Relaxed structures from a DFT study of an adlayer of CO on Ir(111)

They can include metastable forms and reference structures, such as a clean host or a free molecule. Learned potentials proposed many of the starting structures, and made any amorphous part.

A slab (C20Ir96O20), relaxed in rev-vdW-DF2 with the first 64 atoms held:
136
Lattice="10.9144 0 0 -5.4572 9.4522 0 0 0 27.5" pbc="T T F"
Ir 1.364 0.788 6
Ir 4.093 0.788 6
Ir 6.822 0.788 6
Ir 9.55 0.788 6
Ir 0 3.151 6
Ir 2.729 3.151 6
Ir 5.457 3.151 6
Ir 8.186 3.151 6
Ir -1.364 5.514 6
Ir 1.364 5.514 6
Ir 4.093 5.514 6
Ir 6.822 5.514 6
Ir -2.729 7.877 6
Ir 0 7.877 6
Ir 2.729 7.877 6
Ir 5.457 7.877 6
Ir 0 0 8.228
Ir 2.729 0 8.228
Ir 5.457 0 8.228
Ir 8.186 0 8.228
Ir -1.364 2.363 8.228
Ir 1.364 2.363 8.228
Ir 4.093 2.363 8.228
Ir 6.822 2.363 8.228
Ir -2.729 4.726 8.228
Ir 0 4.726 8.228
Ir 2.729 4.726 8.228
Ir 5.457 4.726 8.228
Ir -4.093 7.089 8.228
Ir -1.364 7.089 8.228
Ir 1.364 7.089 8.228
Ir 4.093 7.089 8.228
Ir 0 1.575 10.456
Ir 2.729 1.575 10.456
Ir 5.457 1.575 10.456
Ir 8.186 1.575 10.456
Ir -1.364 3.938 10.456
Ir 1.364 3.938 10.456
Ir 4.093 3.938 10.456
Ir 6.822 3.938 10.456
Ir -2.729 6.301 10.456
Ir 0 6.301 10.456
Ir 2.729 6.301 10.456
Ir 5.457 6.301 10.456
Ir -4.093 8.665 10.456
Ir -1.364 8.665 10.456
Ir 1.364 8.665 10.456
Ir 4.093 8.665 10.456
Ir 1.364 0.788 12.684
Ir 4.093 0.788 12.684
Ir 6.822 0.788 12.684
Ir 9.55 0.788 12.684
Ir 0 3.151 12.684
Ir 2.729 3.151 12.684
Ir 5.457 3.151 12.684
Ir 8.186 3.151 12.684
Ir -1.364 5.514 12.684
Ir 1.364 5.514 12.684
Ir 4.093 5.514 12.684
Ir 6.822 5.514 12.684
Ir -2.729 7.877 12.684
Ir 0 7.877 12.684
Ir 2.729 7.877 12.684
Ir 5.457 7.877 12.684
Ir 0.015 0.006 14.86
Ir 2.753 0.011 14.877
Ir 6.833 2.336 14.921
Ir 1.372 2.364 14.904
Ir 4.124 2.363 14.879
Ir 9.539 2.363 14.905
Ir 0.01 4.724 14.901
Ir 2.719 4.742 14.884
Ir 5.463 4.728 14.893
Ir 8.185 4.709 14.93
Ir -1.363 7.102 14.882
Ir 1.362 7.102 14.899
Ir 4.08 7.087 14.897
Ir 6.825 7.075 14.893
Ir 0.041 9.447 14.938
Ir 2.737 9.44 14.928
Ir -0.003 1.584 17.145
Ir 4.033 4.051 17.082
Ir 0.005 6.329 17.124
Ir 4.174 8.645 17.062
Ir 2.828 1.619 17.159
Ir -1.35 3.928 17.22
Ir -1.347 8.648 17.201
Ir -4.07 8.707 17.182
Ir 5.574 1.343 17.281
Ir 1.352 3.9 17.326
Ir -2.75 6.287 17.258
Ir 5.455 6.286 17.252
Ir 6.809 3.804 17.363
Ir 2.695 6.456 17.412
Ir 8.236 1.378 17.463
C 1.82 0.737 18.63
C 4.135 2.38 18.583
C 5.291 3.279 18.634
C -1.271 6.595 18.646
Ir 1.277 8.561 18.573
C 3.347 4.98 18.67
C 1.022 5.658 18.657
C -3.553 7.63 18.727
C 7.494 5.094 18.771
C 4.949 8.656 18.81
C 7.794 2.659 18.879
C -0.495 1.68 18.953
C -1.459 8.975 19.049
C 1.425 3.362 19.125
C -1.109 4.086 19.079
C 5.364 6.211 19.134
C 5.96 0.809 19.222
C 2.74 7.332 19.215
C 8.14 0.319 19.284
O 1.717 0.726 19.799
O 3.308 4.829 19.838
O 0.996 5.67 19.846
O -1.256 6.636 19.824
O 3.716 2.259 19.872
O 5.467 3.623 19.932
O 7.567 5.145 19.936
O -3.534 7.624 19.894
O 5.172 8.697 19.939
O 7.822 2.775 20.042
O -0.588 1.753 20.094
O -0.984 4.196 20.211
O -1.58 9.13 20.18
O 5.909 1.199 20.336
O 1.442 3.187 20.253
O 5.357 6.174 20.276
O 3.151 7.221 20.306
C 0.724 7.987 20.35
O 8.454 0.398 20.41
C 4.518 3.004 20.732
O 0.624 7.939 21.483
O 4.395 3.102 21.899

A slab (C20Ir96O20), relaxed in rev-vdW-DF2 with the first 64 atoms held:
136
Lattice="10.9144 0 0 -5.4572 9.4522 0 0 0 27.5" pbc="T T F"
Ir 1.364 0.788 6
Ir 4.093 0.788 6
Ir 6.822 0.788 6
Ir 9.55 0.788 6
Ir 0 3.151 6
Ir 2.729 3.151 6
Ir 5.457 3.151 6
Ir 8.186 3.151 6
Ir -1.364 5.514 6
Ir 1.364 5.514 6
Ir 4.093 5.514 6
Ir 6.822 5.514 6
Ir -2.729 7.877 6
Ir 0 7.877 6
Ir 2.729 7.877 6
Ir 5.457 7.877 6
Ir 0 0 8.228
Ir 2.729 0 8.228
Ir 5.457 0 8.228
Ir 8.186 0 8.228
Ir -1.364 2.363 8.228
Ir 1.364 2.363 8.228
Ir 4.093 2.363 8.228
Ir 6.822 2.363 8.228
Ir -2.729 4.726 8.228
Ir 0 4.726 8.228
Ir 2.729 4.726 8.228
Ir 5.457 4.726 8.228
Ir -4.093 7.089 8.228
Ir -1.364 7.089 8.228
Ir 1.364 7.089 8.228
Ir 4.093 7.089 8.228
Ir 0 1.575 10.456
Ir 2.729 1.575 10.456
Ir 5.457 1.575 10.456
Ir 8.186 1.575 10.456
Ir -1.364 3.938 10.456
Ir 1.364 3.938 10.456
Ir 4.093 3.938 10.456
Ir 6.822 3.938 10.456
Ir -2.729 6.301 10.456
Ir 0 6.301 10.456
Ir 2.729 6.301 10.456
Ir 5.457 6.301 10.456
Ir -4.093 8.665 10.456
Ir -1.364 8.665 10.456
Ir 1.364 8.665 10.456
Ir 4.093 8.665 10.456
Ir 1.364 0.788 12.684
Ir 4.093 0.788 12.684
Ir 6.822 0.788 12.684
Ir 9.55 0.788 12.684
Ir 0 3.151 12.684
Ir 2.729 3.151 12.684
Ir 5.457 3.151 12.684
Ir 8.186 3.151 12.684
Ir -1.364 5.514 12.684
Ir 1.364 5.514 12.684
Ir 4.093 5.514 12.684
Ir 6.822 5.514 12.684
Ir -2.729 7.877 12.684
Ir 0 7.877 12.684
Ir 2.729 7.877 12.684
Ir 5.457 7.877 12.684
Ir 6.814 2.363 14.846
Ir 2.715 0.01 14.938
Ir 1.347 2.348 14.912
Ir -1.341 2.369 14.878
Ir 4.086 2.355 14.894
Ir -0.013 4.727 14.921
Ir 2.733 4.736 14.885
Ir 5.438 4.726 14.9
Ir 8.188 4.713 14.869
Ir -1.396 7.099 14.924
Ir 1.35 7.089 14.899
Ir 4.109 7.084 14.925
Ir 6.795 7.092 14.887
Ir -0.012 9.441 14.919
Ir 2.733 9.433 14.91
Ir 5.453 9.439 14.933
Ir 8.348 1.548 17.047
Ir 2.687 1.633 17.126
Ir 5.515 1.619 17.128
Ir 6.826 3.946 17.076
Ir 1.357 3.968 17.107
Ir -2.88 6.308 17.087
Ir 1.352 8.681 17.14
Ir 4.099 3.974 17.171
Ir -0.107 6.323 17.228
Ir 2.717 6.303 17.193
Ir -1.254 3.86 17.285
Ir 4.111 8.648 17.394
Ir -4.043 8.763 17.395
Ir -1.248 8.867 18.151
C 7.073 2.381 18.293
C 7.433 5.079 18.548
Ir 0.125 1.677 18.622
C -2.759 7.639 18.557
C 9.192 0.816 18.671
C 1.761 5.152 18.675
C 5.517 8.058 18.748
C 1.886 0.821 18.782
Ir 5.667 5.995 18.76
C 3.073 7.445 18.761
C 4.92 1.254 18.929
C 3.698 3.581 18.953
C 0.746 8.688 19.013
C -0.425 6.459 19.073
C -1.582 4.069 19.197
O 7.178 2.496 19.626
O -2.688 4.731 19.603
O 1.716 5.242 19.847
O 8.546 0.642 19.868
O -2.976 7.362 19.875
O 3 7.487 19.934
O 2.412 0.611 20.024
O 5.022 1.601 20.048
O 3.42 3.353 20.045
O 5.466 8.508 20.035
C 0.26 2.933 20.159
O -0.564 6.412 20.217
O 0.946 8.698 20.164
C -1.91 9.264 20.159
O -0.964 3.746 20.293
C 4.654 5.656 20.331
C -0.01 0.408 20.364
C 6.911 6.603 20.354
C 7.805 1.6 20.49
O 1.025 3.036 21.049
O -1.474 8.976 21.213
O 4.217 5.501 21.371
O -0.116 0.704 21.503
O 6.838 6.347 21.507
O 7.668 1.68 21.661
C 4.911 2.698 23.038
O 4.808 1.817 23.742
